Crystal record: Co7CuN2 (P4/mmm)

Co7CuN2 was derived from Mn7PdN2 (P4/mmm; itself a constructed crystal) by replacing Pd by Cu, then replacing Mn by Co.

How was it computed?
VASP relaxed the cell in r2SCAN, with PBE PAW potentials (N, Co, Cu), a 520 eV cutoff, Gaussian smearing of 0.1 eV. A copy was also relaxed with PBEsol (VASP) and the machine-learned potential SevenNet-l3i5.

Computing times, on virtual CPUs of a shared Intel Xeon server
Method | k-points | One run
r2SCAN (VASP) | 9×9×4 | not given
PBEsol (VASP) | 9×9×4 | not given
MVS (VASP) | 9×9×4 | not given
LAK (VASP) | 9×9×4 | not given
HSE06 (VASP) | 5×5×3 | not given
HSE12s (VASP) | 5×5×3 | not given
SevenNet-l3i5 | n/a | 1.2 s on 1 CPU
PBEsol+DMFT (w2dynamics) | 12×12×6 | 11 min on 16 CPUs
One run is the wall time to compute the 10-atom cell from scratch, at fixed geometry with those k-points, plus any analysis of its bands, orbitals and charges, which differs between methods. DMFT's k-points and times are for primitive cells, which can have fewer atoms, and one run covers its bands and all the iterations of its loop.

r2SCAN tends to overstate a metal's moments. The density of states is a broadened average over interpolated bands, and can be 20% or more from the value at the Fermi level itself. The spins were started parallel, and another order may lie lower.

Where are the atoms?
The crystal is tetragonal (P4/mmm). Its primitive cell in extended XYZ format, in Å:
10
Lattice="3.7196 0 0 0 3.7196 0 0 0 7.4043" pbc="T T T"
N 0 0 1.862
N 0 0 5.542
Co 0 0 0
Co 0 0 3.702
Co 1.86 1.86 0
Co 0 1.86 1.787
Co 0 1.86 5.617
Co 1.86 0 1.787
Co 1.86 0 5.617
Cu 1.86 1.86 3.702

What is known of its stability?
At 0 K, SevenNet-l3i5 finds it unstable, with imaginary vibration in a supercell of 40 atoms (down to 90i cm⁻¹). In r2SCAN it is unstable against its elements.

What does the calculation predict?
Property | Method and value
Formation energy (eV/atom) | r2SCAN gives 0.026, PBEsol gives −0.038, SevenNet-l3i5 gives −0.031
Spin moment per atom (μB) | r2SCAN gives 1.16, PBEsol gives 1.00
Volume per atom (Å³) | r2SCAN gives 10.24, PBEsol gives 9.91, SevenNet-l3i5 gives 10.28
Bulk modulus (GPa) | SevenNet-l3i5 gives 194
Density of states at E_F (states/eV per atom) | r2SCAN gives 0.66, PBEsol gives 0.97

It has no band gap in r2SCAN, and the states at the Fermi level are mainly Co d. Dynamical mean-field theory (PBEsol+DMFT in w2dynamics; U = 8.1 eV and J = 0.88 eV on Co d; a static U of 6 eV on N p) describes the paramagnet at 600 K. Such results depend on U and J, and some true Mott insulators stay metals. The paramagnet is a metal whose carriers scatter off the localised d electrons of Co, so no mass enhancement is given. It has unscreened d moments of up to 1.7 μB.